Relaxed crystal structures

K2NaVOF5 (I4mm), relaxed in r2SCAN:
{"group": "I4mm", "cell": {"a": 5.855, "c": 8.189}, "sites": [["K", "4b", 0, 0.5, 0], ["Na", "2a", 0, 0, 0.2479], ["V", "2a", 0, 0, 0.7638], ["O", "2a", 0, 0, 0.9638], ["F", "2a", 0, 0, 0.5174], ["F", "8c", 0.232, 0.232, 0.738]]}

VO (Cmcm), relaxed in r2SCAN:
{"group": "Cmcm", "cell": {"a": 3.07, "b": 5.002, "c": 10.242}, "sites": [["V", "8f", 0, 0.3364, 0.1255], ["O", "4a", 0, 0, 0], ["O", "4c", 0, 0.6834, 0.25]]}

VO (C2/m), relaxed in r2SCAN:
{"group": "C2/m", "cell": {"a": 4.871, "b": 3.092, "c": 7.884, "beta": 100.48}, "sites": [["V", "2a", 0, 0, 0], ["V", "4i", 0.0995, 0, 0.3343], ["O", "2d", 0, 0.5, 0.5], ["O", "4i", 0.2992, 0, 0.8326]]}

VO (C2/m), relaxed in r2SCAN:
{"group": "C2/m", "cell": {"a": 5.245, "b": 2.949, "c": 12.889, "beta": 97.87}, "sites": [["V", "2a", 0, 0, 0], ["V", "4i", 0.7316, 0, 0.2006], ["V", "4i", 0.7985, 0, 0.3997], ["O", "4i", 0.3651, 0, 0.1001], ["O", "4i", 0.0921, 0, 0.3001], ["O", "2d", 0, 0.5, 0.5]]}
